Relaxed crystal structures

AlZr3Si2S3 (Pmmn), relaxed in r2SCAN:
{"group": "Pmmn", "origin": 2, "cell": {"a": 10.752, "b": 3.564, "c": 8.203}, "sites": [["Al", "2b", 0.75, 0.25, -0.0003], ["Si", "4f", 0.0801, 0.25, 0.0002], ["Zr", "2a", 0.25, 0.25, 0.2785], ["Zr", "4f", 0.5811, 0.25, 0.2751], ["S", "2a", 0.25, 0.25, 0.6252], ["S", "4f", 0.5842, 0.25, 0.6205]]}

AlZr3Si2Se2S (Pmmn), relaxed in r2SCAN:
{"group": "Pmmn", "origin": 2, "cell": {"a": 10.898, "b": 3.619, "c": 8.431}, "sites": [["Al", "2b", 0.75, 0.25, -0.0035], ["Si", "4f", 0.0802, 0.25, 0.0019], ["Zr", "2a", 0.25, 0.25, 0.2694], ["Zr", "4f", 0.586, 0.25, 0.2646], ["S", "2a", 0.25, 0.25, 0.6336], ["Se", "4f", 0.5836, 0.25, 0.619]]}

AlZr3Ge2Se3 (Pmmn), relaxed in r2SCAN:
{"group": "Pmmn", "origin": 2, "cell": {"a": 11.121, "b": 3.701, "c": 8.456}, "sites": [["Al", "2b", 0.75, 0.25, -0.0007], ["Ge", "4f", 0.0858, 0.25, -0.0003], ["Zr", "2a", 0.25, 0.25, 0.269], ["Zr", "4f", 0.5816, 0.25, 0.2654], ["Se", "2a", 0.25, 0.25, 0.6243], ["Se", "4f", 0.5839, 0.25, 0.6209]]}

AlZr3GeSiSe3 (Pmn21), relaxed in r2SCAN:
{"group": "Pmn2_1", "cell": {"a": 3.674, "b": 8.476, "c": 11.058}, "sites": [["Al", "2a", 0, -0.0006, 0.75], ["Si", "2a", 0, 0.0008, 0.0866], ["Ge", "2a", 0, -0.0007, 0.42], ["Zr", "2a", 0, 0.267, 0.2512], ["Zr", "2a", 0, 0.2625, 0.5838], ["Zr", "2a", 0, 0.2645, 0.9215], ["Se", "2a", 0, 0.6257, 0.2524], ["Se", "2a", 0, 0.6201, 0.5862], ["Se", "2a", 0, 0.6224, 0.9179]]}

KZr4AlC2O2 (P63/mmc), relaxed in r2SCAN:
{"group": "P6_3/mmc", "cell": {"a": 3.295, "c": 32.372}, "sites": [["K", "2a", 0, 0, 0], ["O", "4f", "1/3", "2/3", 0.0595], ["Zr", "4f", "2/3", "1/3", 0.0972], ["C", "4e", 0, 0, 0.1376], ["Zr", "4f", "1/3", "2/3", 0.1776], ["Al", "2d", "2/3", "1/3", 0.25]]}

AlZr3GeSiSe3 (Pm), relaxed in r2SCAN:
{"group": "Pm", "cell": {"a": 11.041, "b": 3.675, "c": 8.482, "beta": 89.99}, "sites": [["Ge", "1a", 0.997, 0, 0], ["Al", "1b", 0.1667, 0.5, 0.0009], ["Ge", "1a", 0.3321, 0, -0.0003], ["Al", "1b", 0.4988, 0.5, 0.0009], ["Si", "1a", 0.6658, 0, 0.0007], ["Si", "1b", 0.8266, 0.5, -0.0013], ["Zr", "1a", 0.1638, 0, 0.2687], ["Zr", "1a", 0.4998, 0, 0.2675], ["Zr", "1a", 0.8299, 0, 0.2575], ["Zr", "1b", -0.0059, 0.5, 0.737], ["Zr", "1b", 0.3316, 0.5, 0.7313], ["Zr", "1b", 0.6676, 0.5, 0.7387], ["Se", "1a", 0.1625, 0, 0.6233], ["Se", "1a", 0.4999, 0, 0.6238], ["Se", "1a", 0.831, 0, 0.6217], ["Se", "1b", -0.0038, 0.5, 0.3763], ["Se", "1b", 0.3316, 0.5, 0.3789], ["Se", "1b", 0.6656, 0.5, 0.3771]]}

AlZr3Si2Se3 (Pmm2), relaxed in r2SCAN:
{"group": "Pmm2", "cell": {"a": 3.655, "b": 10.984, "c": 8.495}, "sites": [["Al", "2g", 0, 0.165, 0], ["Zr", "1a", 0, 0, 0.2668], ["Zr", "1d", 0.5, 0.5, 0.7448], ["Zr", "2g", 0, 0.3367, 0.2612], ["Zr", "2h", 0.5, 0.1675, 0.7347], ["Si", "1b", 0, 0.5, 0.0023], ["Si", "1c", 0.5, 0, 0.0007], ["Si", "2h", 0.5, 0.3349, 0.0006], ["Se", "1a", 0, 0, 0.6223], ["Se", "1d", 0.5, 0.5, 0.3786], ["Se", "2g", 0, 0.3345, 0.6251], ["Se", "2h", 0.5, 0.1686, 0.3762]]}

AlZr3GeSiSe3 (P-4m2), relaxed in r2SCAN:
{"group": "P-4m2", "cell": {"a": 3.678, "c": 25.436}, "sites": [["Si", "1a", 0, 0, 0], ["Si", "1b", 0.5, 0.5, 0], ["Al", "2e", 0, 0, 0.3322], ["Ge", "2f", 0.5, 0.5, 0.3323], ["Zr", "2g", 0, 0.5, 0.0846], ["Zr", "2g", 0, 0.5, 0.4221], ["Zr", "2g", 0, 0.5, 0.7576], ["Se", "2g", 0, 0.5, 0.2053], ["Se", "2g", 0, 0.5, 0.5408], ["Se", "2g", 0, 0.5, 0.8765]]}
